Relaxed point defects in TeSe4Zn5 (I-4)

Each is one defect in a periodic cell, named by the atoms that it adds and removes. Nearby atoms may have rearranged, and its site needn't be the most stable one. Unless it was free, the lattice is the bulk crystal's, which may come from another functional.

Zn in place of one Se atom (Se19Te5Zn26, charge +2), relaxed in r2SCAN:
50
Lattice="0 9.098 -5.7551 9.098 0 -5.7551 -4.549 -4.549 -8.6327" pbc="T T T"
Se 3.655 1.786 -17.235
Zn 5.524 2.615 -15.896
Zn 0.058 4.563 -15.829
Zn 1.907 0.956 -15.712
Se 2.743 -0.923 -14.399
Se 0.908 2.769 -14.384
Te 4.562 4.561 -14.426
Zn 0.948 -1.893 -13.036
Zn 4.504 0.012 -12.985
Zn -0.92 1.87 -13.027
Zn 2.674 3.566 -12.883
Zn -2.643 5.51 -12.901
Zn 6.112 5.363 -12.578
Se 5.409 -1.805 -11.555
Se 1.806 -3.637 -11.53
Te -0.001 -0.009 -11.498
Se 3.643 1.787 -11.506
Se -1.811 3.647 -11.53
Se 7.329 3.619 -11.495
Se 1.822 5.469 -11.541
Se 5.442 7.364 -11.477
Zn 0.178 4.232 -10.321
Zn 3.563 -2.634 -10.16
Zn 7.008 -0.649 -10.232
Zn 5.467 2.667 -10.148
Zn 3.602 6.43 -10.129
Zn -1.895 -0.954 -9.981
Zn 1.9 0.931 -9.997
Zn 7.219 8.122 -9.93
Se -0.913 -2.772 -8.652
Se 2.807 8.227 -8.664
Se 2.741 -0.916 -8.634
Se -2.763 0.888 -8.621
Se 6.308 0.925 -8.598
Se 0.909 2.746 -8.6
Te 4.563 4.561 -8.617
Zn -0.886 6.402 -8.647
Zn 0.919 -1.913 -7.319
Zn -0.976 1.87 -7.292
Zn 8.161 1.924 -7.296
Zn 4.489 0 -7.197
Zn 2.701 3.582 -7.112
Zn 1.309 7.342 -7.036
Te 9.058 -0.006 -5.764
Te 0.027 -0.021 -5.74
Se 3.643 1.786 -5.747
Se 1.801 5.407 -5.735
Zn -0.008 4.564 -4.28
Zn 1.899 1.003 -4.219
Se 0.906 2.777 -2.877

Zn in place of one Se atom (Se19Te5Zn26, charge +4), relaxed in r2SCAN:
50
Lattice="0 9.098 -5.7551 9.098 0 -5.7551 -4.549 -4.549 -8.6327" pbc="T T T"
Se 3.672 1.798 -17.211
Zn 6.044 5.31 -16.192
Zn 0.083 4.577 -15.862
Zn 5.528 2.475 -15.846
Zn 1.916 0.941 -15.727
Se 2.736 -0.924 -14.396
Se 0.935 2.781 -14.405
Te 4.541 4.537 -14.309
Zn -0.834 1.641 -13.233
Zn 4.405 0.189 -13.114
Zn 0.95 -1.876 -13.006
Zn 2.506 3.481 -12.718
Zn 6.063 5.33 -12.362
Se 1.839 -3.621 -11.522
Se 5.434 -1.77 -11.537
Te 0.032 0.019 -11.467
Se 3.683 1.794 -11.452
Se -1.749 3.642 -11.519
Se 1.858 5.497 -11.519
Se 7.374 3.609 -11.445
Se 5.461 7.394 -11.424
Zn 7.007 -0.429 -10.285
Zn 0.328 4.128 -10.343
Zn 3.444 -2.554 -10.097
Zn 5.526 2.698 -10.086
Zn 3.63 6.468 -10.077
Zn -1.882 -0.944 -10.003
Zn 1.918 0.945 -9.945
Zn 7.247 8.129 -9.897
Se -0.825 -2.731 -8.696
Se 2.758 -0.87 -8.56
Se -2.703 0.858 -8.56
Se 0.939 2.735 -8.559
Te 4.567 4.583 -8.609
Se 2.832 8.259 -8.647
Se 6.312 0.961 -8.54
Zn -2.609 -3.571 -7.394
Zn 0.931 -1.888 -7.278
Zn 8.198 1.953 -7.301
Zn -0.924 1.876 -7.234
Zn 4.519 0.03 -7.136
Zn 2.74 3.564 -7.105
Zn 1.429 7.407 -6.963
Te 9.037 -0.015 -5.783
Se 1.774 5.394 -5.771
Te 0.078 -0.006 -5.703
Se 3.662 1.806 -5.706
Zn 1.929 1.034 -4.177
Zn 0.019 4.582 -4.24
Se 0.931 2.803 -2.86

Zn in place of one Se atom (Se19Te5Zn26, charge -2), loosely relaxed in r2SCAN:
50
Lattice="0 9.098 -5.7551 9.098 0 -5.7551 -4.549 -4.549 -8.6327" pbc="T T T"
Se 3.649 1.813 -17.255
Zn 5.566 2.737 -15.985
Zn -0.072 4.537 -15.922
Zn 1.841 0.979 -15.802
Se 2.677 -0.935 -14.5
Se 0.911 2.798 -14.424
Te 4.762 4.638 -14.357
Zn 4.444 0.055 -13.106
Zn 0.948 -1.909 -13.033
Zn -0.955 1.998 -12.999
Zn 2.753 3.646 -12.991
Zn -2.721 5.409 -12.982
Zn 6.791 5.746 -12.569
Se 5.28 -1.784 -11.788
Se 3.616 1.807 -11.57
Se 1.904 5.495 -11.634
Se 1.803 -3.636 -11.498
Te -0.013 0.011 -11.528
Se -1.696 3.749 -11.49
Se 7.275 3.573 -11.415
Se 5.388 7.376 -11.387
Zn 3.659 -2.682 -10.175
Zn 6.971 -0.96 -10.216
Zn 5.418 2.665 -10.123
Zn 3.507 6.575 -10.098
Zn -1.901 -0.959 -9.98
Zn 1.904 0.926 -10.007
Zn 7.25 8.212 -10.02
Zn 0.411 5.003 -9.741
Zn -1.416 6.383 -8.942
Se -0.901 -2.759 -8.656
Se 2.779 -0.929 -8.671
Se -2.764 0.943 -8.682
Se 6.263 0.908 -8.685
Se 0.948 2.733 -8.671
Te 4.457 4.585 -8.638
Se 2.614 8.163 -8.535
Zn 0.936 -1.861 -7.298
Zn 8.111 1.747 -7.265
Zn -0.933 1.942 -7.307
Zn 0.246 6.128 -7.3
Zn 4.569 -0.051 -7.207
Zn 2.652 3.49 -7.064
Te 0.018 8.867 -5.914
Te -0.054 0.031 -5.797
Se 3.648 1.714 -5.722
Se 1.811 5.296 -5.632
Zn 1.878 0.864 -4.202
Zn -0.025 4.459 -4.219
Se 0.886 2.687 -2.816

Zn in place of one Se atom (Se19Te5Zn26, charge -4), loosely relaxed in r2SCAN:
50
Lattice="0 9.098 -5.7551 9.098 0 -5.7551 -4.549 -4.549 -8.6327" pbc="T T T"
Se 3.632 1.781 -17.316
Zn 5.524 2.71 -16.026
Zn -0.079 4.564 -15.91
Zn 1.853 0.999 -15.818
Se 0.833 2.757 -14.45
Se 2.713 -0.853 -14.443
Te 4.627 4.542 -14.389
Zn -1.103 1.83 -13.158
Zn 0.964 -1.887 -13.033
Zn 4.521 -0.013 -12.993
Zn 2.66 3.593 -12.988
Zn -2.748 5.494 -12.81
Zn 7.135 5.857 -12.552
Se -1.737 3.583 -11.609
Se 1.866 5.437 -11.577
Se 1.81 -3.602 -11.496
Se 5.459 -1.675 -11.543
Te -0.004 0.006 -11.524
Se 3.633 1.796 -11.539
Se 7.278 3.539 -11.441
Se 5.396 7.348 -11.405
Zn 3.7 -2.684 -10.186
Zn 5.465 2.639 -10.119
Zn 3.5 6.567 -10.097
Zn -1.875 -0.97 -9.966
Zn 1.949 0.871 -9.993
Zn 7.232 8.232 -10.027
Zn 0.255 4.886 -9.712
Zn -1.895 5.727 -9.199
Se -2.771 0.928 -8.686
Se 0.984 2.67 -8.682
Se -0.905 -2.756 -8.593
Se 2.805 -0.965 -8.622
Se 6.307 0.968 -8.571
Te 4.476 4.575 -8.65
Se 2.61 8.192 -8.54
Zn 0.009 6.789 -8.024
Zn -0.924 1.924 -7.328
Zn 0.959 -1.886 -7.235
Zn 4.58 -0.024 -7.158
Zn 8.144 1.856 -7.201
Zn 2.609 3.564 -7.069
Te -0.032 0.038 -5.778
Se 1.68 5.405 -5.846
Te 0.044 9.037 -5.803
Se 3.651 1.781 -5.724
Zn 0.027 4.468 -4.341
Zn 1.898 0.898 -4.217
Zn -1.629 -1.044 -3.842
Se 0.91 2.737 -2.836

Zn in place of one Se atom (Se19Te5Zn26, charge +1, atomic moments summing to 0.5 μB), loosely relaxed in r2SCAN:
50
Lattice="0 9.098 -5.7551 9.098 0 -5.7551 -4.549 -4.549 -8.6327" pbc="T T T"
Se 3.66 1.797 -17.251
Zn 5.536 2.626 -15.907
Zn 0.056 4.563 -15.828
Zn 1.906 0.958 -15.733
Se 2.74 -0.931 -14.414
Se 0.909 2.766 -14.378
Te 4.519 4.536 -14.432
Zn 0.941 -1.892 -13.036
Zn 4.501 0.01 -12.991
Zn -0.912 1.911 -12.978
Zn 2.655 3.57 -12.861
Zn -2.652 5.464 -12.907
Zn 6.226 5.527 -12.811
Se 5.371 -1.823 -11.597
Se 7.324 3.712 -11.569
Se 1.807 -3.647 -11.548
Te 0.013 -0.002 -11.482
Se 3.644 1.787 -11.504
Se 1.834 5.476 -11.526
Se 5.453 7.38 -11.5
Se -1.748 3.696 -11.447
Zn 3.56 -2.644 -10.172
Zn 5.49 2.724 -10.197
Zn 0.207 4.401 -10.115
Zn 3.615 6.472 -10.145
Zn -1.897 -0.962 -9.981
Zn 6.944 -0.887 -10.026
Zn 1.917 0.927 -9.969
Zn 7.259 8.145 -9.991
Se 2.823 8.233 -8.652
Se -0.901 -2.768 -8.636
Se 2.754 -0.924 -8.612
Se -2.759 0.888 -8.622
Se 6.284 0.971 -8.64
Se 0.92 2.71 -8.558
Te 4.547 4.579 -8.63
Zn -0.882 6.462 -8.645
Zn 0.921 -1.882 -7.274
Zn 8.152 1.87 -7.287
Zn 1.175 7.089 -7.295
Zn 4.514 0.04 -7.193
Zn -0.984 1.856 -7.241
Zn 2.695 3.585 -7.082
Te 0.024 8.999 -5.854
Te -0.067 -0.066 -5.661
Se 3.618 1.783 -5.721
Se 1.851 5.415 -5.688
Zn -0.002 4.562 -4.301
Zn 1.86 0.97 -4.21
Se 0.89 2.775 -2.871

Zn in place of one Se atom (Se19Te5Zn26, charge +3, atomic moments summing to 0.5 μB), relaxed in r2SCAN:
50
Lattice="0 9.098 -5.7551 9.098 0 -5.7551 -4.549 -4.549 -8.6327" pbc="T T T"
Se 3.647 1.783 -17.238
Zn 5.507 2.541 -15.897
Zn 0.062 4.575 -15.838
Zn 1.912 0.941 -15.713
Se 2.746 -0.933 -14.395
Se 0.936 2.784 -14.391
Te 4.571 4.565 -14.422
Zn -0.868 1.788 -13.095
Zn 0.932 -1.88 -13.035
Zn 4.47 0.092 -13.04
Zn -2.682 5.516 -13.025
Zn 2.595 3.538 -12.78
Zn 6.075 5.334 -12.459
Se 5.401 -1.808 -11.565
Se 1.802 -3.628 -11.535
Te 0.021 0.01 -11.469
Se 3.674 1.796 -11.481
Se 7.351 3.606 -11.48
Se -1.818 3.681 -11.514
Se 1.837 5.493 -11.529
Se 5.43 7.369 -11.459
Zn 0.236 4.218 -10.319
Zn 3.496 -2.585 -10.163
Zn 7.066 -0.686 -10.172
Zn 5.522 2.648 -10.115
Zn 3.613 6.437 -10.093
Zn -1.896 -0.958 -9.995
Zn 1.918 0.954 -9.964
Zn -2.333 5.704 -9.902
Zn 7.209 8.119 -9.921
Se -0.89 -2.757 -8.659
Se 2.82 8.241 -8.655
Se 2.746 -0.895 -8.606
Se -2.741 0.878 -8.61
Se 6.313 0.901 -8.583
Se 0.91 2.754 -8.582
Te 4.574 4.553 -8.617
Zn 0.917 -1.887 -7.301
Zn -0.963 1.859 -7.27
Zn 8.164 1.925 -7.317
Zn 4.498 0.021 -7.174
Zn 2.711 3.59 -7.111
Zn 1.393 7.391 -6.982
Te 9.018 -0.024 -5.791
Te 0.033 -0.018 -5.722
Se 3.634 1.799 -5.737
Se 1.805 5.42 -5.736
Zn 0.004 4.569 -4.273
Zn 1.9 1.008 -4.209
Se 0.911 2.785 -2.877

Zn in place of one Se atom (Se19Te5Zn26, charge -1, atomic moments summing to 0.5 μB), relaxed in r2SCAN:
50
Lattice="0 9.098 -5.7551 9.098 0 -5.7551 -4.549 -4.549 -8.6327" pbc="T T T"
Se 3.655 1.812 -17.271
Zn 5.545 2.703 -15.966
Zn -0.077 4.521 -15.909
Zn 1.876 0.968 -15.792
Se 2.718 -0.921 -14.468
Se 0.969 2.803 -14.432
Te 4.838 4.687 -14.376
Zn 4.501 0.03 -13.069
Zn -0.939 1.885 -13.141
Zn 0.96 -1.912 -13.047
Zn 2.813 3.66 -12.973
Zn -2.655 5.491 -12.937
Zn 6.71 5.665 -12.542
Se 5.379 -1.762 -11.686
Te -0.014 0 -11.557
Se 3.647 1.805 -11.573
Se -1.772 3.608 -11.645
Se 1.877 5.459 -11.612
Se 1.795 -3.611 -11.466
Se 7.298 3.541 -11.415
Se 5.37 7.373 -11.391
Zn 3.657 -2.634 -10.168
Zn 0.034 4.625 -10.215
Zn 7.121 -0.969 -10.138
Zn 5.447 2.627 -10.118
Zn 3.49 6.538 -10.068
Zn -1.893 -0.952 -9.991
Zn 1.891 0.959 -10.041
Zn 7.191 8.22 -9.963
Zn -1.225 6.206 -8.933
Se -0.883 -2.749 -8.658
Se 2.779 -0.886 -8.677
Se -2.754 0.936 -8.68
Se 6.295 0.867 -8.663
Se 0.895 2.77 -8.722
Te 4.493 4.56 -8.637
Se 2.601 8.155 -8.522
Zn 0.976 -1.881 -7.309
Zn 8.096 1.826 -7.307
Zn -0.927 1.913 -7.319
Zn 4.547 -0.013 -7.185
Zn 2.613 3.52 -7.137
Zn -0.051 6.594 -6.795
Te 0.005 0.018 -5.8
Te -0.021 9.044 -5.79
Se 3.633 1.766 -5.738
Se 1.757 5.333 -5.727
Zn 1.917 0.87 -4.19
Zn 0.005 4.457 -4.232
Se 0.905 2.698 -2.827

Zn in place of one Se atom (Se19Te5Zn26, charge -3, atomic moments summing to 0.5 μB), loosely relaxed in r2SCAN:
50
Lattice="0 9.098 -5.7551 9.098 0 -5.7551 -4.549 -4.549 -8.6327" pbc="T T T"
Se 3.655 1.806 -17.269
Zn 5.567 2.744 -15.994
Zn -0.089 4.545 -15.915
Zn 1.839 0.994 -15.815
Se 2.674 -0.898 -14.484
Se 0.889 2.789 -14.439
Te 4.77 4.633 -14.366
Zn 4.461 0.054 -13.09
Zn -1.015 1.948 -13.072
Zn 0.95 -1.906 -13.026
Zn 2.749 3.655 -13.027
Zn -2.74 5.448 -12.911
Zn 6.947 5.789 -12.533
Se 5.323 -1.718 -11.724
Se 3.624 1.816 -11.577
Se 1.88 5.46 -11.612
Se 1.805 -3.626 -11.487
Te -0.008 0.013 -11.533
Se -1.698 3.69 -11.543
Se 7.283 3.55 -11.416
Se 5.39 7.361 -11.386
Zn 3.684 -2.682 -10.173
Zn 5.422 2.668 -10.127
Zn 3.49 6.558 -10.105
Zn -1.893 -0.958 -9.979
Zn 7.039 -0.962 -10.046
Zn 1.938 0.898 -10.019
Zn 7.242 8.218 -10.012
Zn 0.325 4.891 -9.748
Zn -1.536 6.156 -9.04
Se -2.762 0.942 -8.689
Se 0.975 2.68 -8.672
Se -0.916 -2.755 -8.633
Se 2.783 -0.946 -8.646
Se 6.26 0.949 -8.636
Te 4.455 4.584 -8.639
Se 2.598 8.157 -8.533
Zn 0.283 6.337 -7.503
Zn 0.934 -1.883 -7.269
Zn -0.922 1.925 -7.314
Zn 4.564 -0.041 -7.18
Zn 8.113 1.788 -7.237
Zn 2.639 3.497 -7.065
Te 0.024 8.939 -5.865
Te -0.059 0.02 -5.779
Se 3.638 1.727 -5.705
Se 1.771 5.324 -5.713
Zn -0.002 4.466 -4.264
Zn 1.865 0.869 -4.193
Se 0.887 2.708 -2.817

Zn in place of one Te atom (Se20Te4Zn26, charge +2), relaxed in r2SCAN:
50
Lattice="0 9.098 -5.7551 9.098 0 -5.7551 -4.549 -4.549 -8.6327" pbc="T T T"
Se 3.68 1.79 -17.271
Zn 5.493 2.691 -15.874
Zn 0.037 4.52 -15.804
Zn 1.909 0.934 -15.739
Se 2.777 -0.941 -14.368
Se 0.943 2.75 -14.393
Te 4.547 4.563 -14.355
Zn -0.907 1.901 -13.055
Zn 0.914 -1.888 -13.046
Zn 4.572 0.038 -12.967
Zn 2.664 3.584 -12.836
Zn 6.451 5.468 -12.836
Zn -2.305 5.678 -12.611
Se 1.806 -3.624 -11.527
Se 5.427 -1.785 -11.532
Te 0.004 0.008 -11.517
Se 3.644 1.774 -11.5
Se -1.794 3.625 -11.518
Se 7.302 3.622 -11.503
Se 1.781 5.454 -11.515
Se 5.444 7.316 -11.532
Zn 5.477 2.663 -10.164
Zn 3.576 6.417 -10.151
Zn 3.606 -2.666 -10.126
Zn 0.02 4.528 -10.07
Zn -1.889 -0.913 -9.992
Zn 1.889 0.962 -9.981
Zn 6.949 8.008 -9.785
Se -0.903 -2.755 -8.671
Se -2.76 0.918 -8.65
Se 2.765 -0.9 -8.649
Se 6.328 0.878 -8.626
Se 0.899 2.768 -8.63
Te 4.549 4.548 -8.617
Se -0.933 6.349 -8.625
Se 2.768 8.212 -8.618
Zn 8.035 2.113 -7.468
Zn 1.072 6.969 -7.463
Zn 0.978 -1.89 -7.298
Zn -0.961 1.899 -7.294
Zn 4.499 0.027 -7.183
Zn 2.64 3.597 -7.111
Zn 8.65 -0.218 -6.149
Te -0.008 -0.007 -5.785
Se 3.619 1.803 -5.747
Se 1.781 5.478 -5.723
Zn -1.887 -0.942 -4.263
Zn 1.874 0.931 -4.26
Zn -0.025 4.528 -4.337
Se 0.927 2.747 -2.877

Zn in place of one Te atom (Se20Te4Zn26, charge -2), relaxed in r2SCAN:
50
Lattice="0 9.098 -5.7551 9.098 0 -5.7551 -4.549 -4.549 -8.6327" pbc="T T T"
Se 3.621 1.846 -17.393
Zn 5.488 2.644 -16.022
Zn 0.051 4.603 -15.951
Zn 1.91 1.093 -15.804
Se 0.884 2.843 -14.408
Te 4.543 4.531 -14.445
Se 2.685 -0.686 -14.313
Zn 0.967 -1.905 -13.012
Zn -0.958 1.936 -13.026
Zn 4.569 0.022 -12.893
Zn 2.657 3.625 -12.877
Zn 6.447 5.478 -12.912
Se 1.874 -3.727 -11.656
Se 5.525 -1.793 -11.561
Se -1.83 3.72 -11.591
Se 5.276 7.198 -11.583
Te -0.007 0.028 -11.509
Se 3.666 1.848 -11.478
Se 7.311 3.63 -11.509
Se 1.752 5.446 -11.498
Zn 7.259 8.141 -10.552
Zn 3.628 -2.669 -10.282
Zn 5.55 2.635 -10.09
Zn -0.089 4.565 -10.079
Zn 3.487 6.46 -10.07
Zn -1.921 -0.951 -10.014
Zn 1.897 0.97 -9.997
Zn 7.175 -0.973 -9.923
Se -0.72 -2.663 -8.723
Se 2.807 -0.905 -8.711
Se -2.774 0.927 -8.66
Zn -4.481 -4.528 -8.628
Se 6.408 0.932 -8.552
Se 0.897 2.763 -8.635
Te 4.539 4.548 -8.601
Se -0.859 6.348 -8.569
Se 2.681 8.158 -8.515
Zn -2.648 -3.584 -7.554
Zn 1.043 -1.848 -7.274
Zn -0.958 1.875 -7.277
Zn 4.58 -0.024 -7.247
Zn 2.688 3.482 -7.082
Zn 0.873 7.179 -6.763
Zn 8.114 1.856 -6.729
Te 0.001 -0.005 -5.725
Se 3.652 1.696 -5.704
Se 1.853 5.249 -5.649
Zn 0.004 4.456 -4.216
Zn 1.876 0.93 -4.126
Se 0.814 2.675 -2.741

Zn in place of one Te atom (Se20Te4Zn26, charge -4), loosely relaxed in r2SCAN:
50
Lattice="0 9.098 -5.7551 9.098 0 -5.7551 -4.549 -4.549 -8.6327" pbc="T T T"
Zn 3.293 3.936 -18.601
Se 3.662 1.751 -17.226
Zn 5.525 2.577 -15.898
Zn -0.111 4.662 -15.802
Zn 1.883 1.005 -15.733
Se 0.84 2.808 -14.402
Te 4.572 4.562 -14.401
Se 2.71 -0.801 -14.338
Zn 1.01 -1.918 -12.971
Zn -1 1.863 -13.031
Zn 4.514 -0.016 -12.89
Zn 2.62 3.634 -12.924
Zn -3.368 5.209 -12.918
Zn 6.507 5.592 -12.918
Te -0.026 -0.022 -11.458
Se 3.6 1.846 -11.528
Se -1.835 3.586 -11.529
Se 7.318 3.677 -11.545
Se 1.776 5.454 -11.544
Se 5.684 7.391 -11.51
Se 1.771 -3.637 -11.421
Se 5.419 -1.752 -11.443
Zn 3.731 6.521 -10.344
Zn 5.498 2.674 -10.186
Zn 3.547 -2.581 -10.124
Zn -0.039 4.476 -10.146
Zn 1.908 0.933 -9.974
Zn -1.935 -1.056 -9.943
Zn 7.168 -0.937 -9.923
Se 6.336 1 -8.67
Te 4.551 4.586 -8.674
Se -0.851 6.284 -8.728
Se 2.839 8.145 -8.727
Se 2.755 -0.873 -8.559
Se -2.751 0.867 -8.569
Se 0.94 2.74 -8.614
Se -1.144 -2.843 -8.5
Zn 0.822 -1.954 -7.362
Zn 4.668 -0.038 -7.198
Zn -0.923 1.883 -7.243
Zn 0.982 7.3 -7.188
Zn 2.749 3.512 -7.093
Zn 8.212 1.822 -7.028
Se 1.847 5.362 -5.822
Te 0 -0.015 -5.723
Se 3.715 1.732 -5.716
Zn 0.061 4.569 -4.33
Zn 1.915 0.948 -4.181
Se 0.89 2.79 -2.911
Zn -0.046 -0.083 -0.375

Zn in place of one Te atom (Se20Te4Zn26, charge -1, atomic moments summing to 0.5 μB), loosely relaxed in r2SCAN:
50
Lattice="0 9.098 -5.7551 9.098 0 -5.7551 -4.549 -4.549 -8.6327" pbc="T T T"
Se 3.639 1.76 -17.302
Zn 5.524 2.658 -16.001
Zn 0.052 4.572 -15.964
Zn 1.873 1.026 -15.741
Se 0.897 2.833 -14.403
Te 4.509 4.514 -14.447
Se 2.738 -0.762 -14.318
Zn 0.978 -1.934 -13.025
Zn -0.963 1.954 -13.047
Zn 4.579 0.069 -12.909
Zn 6.364 5.446 -12.889
Zn 2.652 3.614 -12.849
Se 1.915 -3.775 -11.706
Se -1.858 3.742 -11.628
Se 5.499 -1.729 -11.517
Te 0.03 0.036 -11.55
Se 3.677 1.847 -11.463
Se 7.309 3.632 -11.502
Se 1.758 5.456 -11.491
Se 5.304 7.221 -11.54
Zn 7.378 7.869 -10.445
Zn 3.594 -2.676 -10.262
Zn 5.556 2.638 -10.081
Zn -0.085 4.541 -10.114
Zn -1.845 -0.919 -10.019
Zn 1.909 0.965 -9.992
Zn 3.477 6.475 -10.038
Zn 7.204 -0.925 -9.925
Se -0.748 -2.691 -8.726
Se 2.81 -0.905 -8.687
Se -2.748 0.93 -8.668
Zn -4.495 -4.469 -8.596
Se 0.886 2.766 -8.649
Te 4.536 4.548 -8.601
Se -0.955 6.307 -8.602
Se 6.452 0.947 -8.521
Se 2.605 8.154 -8.449
Zn -2.715 -3.392 -7.437
Zn 1.021 -1.86 -7.28
Zn -0.954 1.887 -7.277
Zn 4.599 -0.009 -7.223
Zn 2.661 3.523 -7.098
Zn 8.29 1.969 -6.942
Zn 0.603 7.093 -6.84
Te 0.009 0 -5.742
Se 3.641 1.726 -5.722
Se 1.815 5.329 -5.683
Zn 0.011 4.47 -4.256
Zn 1.904 0.887 -4.154
Se 0.916 2.718 -2.812

Zn in place of one Te atom (Se20Te4Zn26, charge -3, atomic moments summing to 0.5 μB), relaxed in r2SCAN:
50
Lattice="0 9.098 -5.7551 9.098 0 -5.7551 -4.549 -4.549 -8.6327" pbc="T T T"
Zn 3.36 3.975 -18.483
Se 3.676 1.764 -17.231
Zn 5.533 2.57 -15.874
Zn -0.104 4.642 -15.817
Zn 1.871 1.021 -15.75
Se 2.702 -0.8 -14.375
Se 0.843 2.813 -14.402
Te 4.569 4.562 -14.4
Zn 0.995 -1.908 -13.006
Zn -0.992 1.851 -13.044
Zn 4.497 -0.013 -12.908
Zn 2.624 3.633 -12.922
Zn 6.494 5.579 -12.904
Zn -3.382 5.145 -12.756
Se 5.413 -1.758 -11.457
Te -0.028 -0.031 -11.468
Se 3.598 1.838 -11.529
Se -1.803 3.568 -11.502
Se 7.323 3.673 -11.544
Se 1.813 5.472 -11.539
Se 5.705 7.408 -11.506
Se 1.77 -3.617 -11.438
Zn 3.757 6.544 -10.305
Zn 5.502 2.666 -10.201
Zn 3.546 -2.58 -10.118
Zn -0.005 4.515 -10.132
Zn -1.936 -1.067 -9.953
Zn 7.192 -0.947 -9.953
Zn 1.898 0.929 -9.983
Se 6.317 0.963 -8.694
Te 4.558 4.583 -8.691
Se -0.858 6.295 -8.712
Se 2.82 8.153 -8.718
Se 2.729 -0.886 -8.56
Se -2.752 0.849 -8.574
Se 0.93 2.748 -8.634
Se -1.133 -2.86 -8.514
Zn 0.813 -1.962 -7.336
Zn -0.936 1.893 -7.26
Zn 4.647 -0.042 -7.196
Zn 0.956 7.294 -7.179
Zn 8.168 1.816 -7.08
Zn 2.737 3.53 -7.118
Se 1.842 5.366 -5.823
Te 0.001 -0.007 -5.748
Se 3.697 1.742 -5.743
Zn 0.061 4.566 -4.333
Zn 1.914 0.95 -4.199
Se 0.88 2.776 -2.917
Zn -0.014 -0.036 -0.353
